Relaxed point defects in MgV2Si4O11HF (P1)

Each is one defect in a periodic cell, named by the atoms that it adds and removes. Nearby atoms may have rearranged, and its site needn't be the most stable one. Unless it was free, the lattice is the bulk crystal's, which may come from another functional.

One Si vacancy (F4H4Mg4O44Si15V8, net moment 2 μB), relaxed in r2SCAN+U:
79
Lattice="5.2993 9.1896 0.2923 4.3122 -0.0102 9.706 15.9225 9.1745 0.7342" pbc="T T T"
V 8.033 7.619 0.441
Mg 10.601 9.229 0.567
V 10.646 12.206 0.552
O 3.503 3.016 1.244
O 8.72 9.204 1.248
O 6.169 4.541 1.333
O 8.754 6.185 1.338
O 6.171 7.711 1.409
O 11.379 10.823 1.46
O 11.411 7.694 1.635
O 16.803 10.785 1.61
O 14.162 9.207 1.733
O 14.157 12.286 1.759
O 16.772 13.683 1.853
O 19.397 15.24 1.983
Si 3.444 3.014 2.897
H 19.385 15.272 2.945
Si 6.103 4.562 2.982
Si 6.083 7.646 3.048
Si 11.405 7.631 3.267
O 4.731 3.839 3.432
Si 14.058 9.184 3.361
Si 14.058 12.24 3.4
O 3.383 1.535 3.536
O 6.047 6.088 3.497
Si 16.707 13.724 3.504
O 7.393 3.79 3.564
O 11.484 6.067 3.71
H 7.53 9.265 3.724
H 9.225 7.995 3.806
O 7.361 8.307 3.777
O 12.712 8.414 3.817
H 9.442 10.114 3.764
O 10.118 8.37 3.904
O 15.328 8.361 3.938
O 14.059 10.707 3.917
O 15.346 13.017 3.999
O 18.006 12.947 4.067
O 7.583 5.428 6.537
O 10.232 5.355 6.674
O 11.547 7.66 6.679
O 10.168 9.943 6.671
O 12.813 9.99 6.802
O 14.152 12.291 6.813
O 15.469 9.986 6.919
O 19.459 12.228 7.04
Si 8.86 4.613 7.109
O 18.122 9.926 7.062
O 18.193 14.562 7.068
Si 11.537 6.138 7.228
Si 11.479 9.178 7.239
O 20.847 14.483 7.186
O 22.052 16.836 7.273
Si 14.119 10.765 7.352
Si 16.751 9.179 7.508
Si 19.445 10.698 7.576
Si 19.476 13.741 7.618
Si 22.124 15.297 7.768
F 6.185 3.098 8.728
O 8.77 4.546 8.753
O 11.472 6.163 8.862
F 8.813 7.754 8.872
O 11.397 9.126 8.876
O 14.016 10.834 8.996
F 14.138 7.727 9.064
O 16.652 9.182 9.132
O 19.429 10.74 9.223
F 16.749 12.383 9.231
O 19.395 13.662 9.259
O 22.097 15.232 9.4
Mg 4.332 0.025 9.682
Mg 6.994 4.585 9.817
V 9.631 6.143 9.932
Mg 12.321 4.645 10.058
V 12.256 10.622 10.118
V 14.915 6.114 10.154
V 17.564 7.65 10.294
V 17.552 10.728 10.297
V 20.267 12.181 10.452
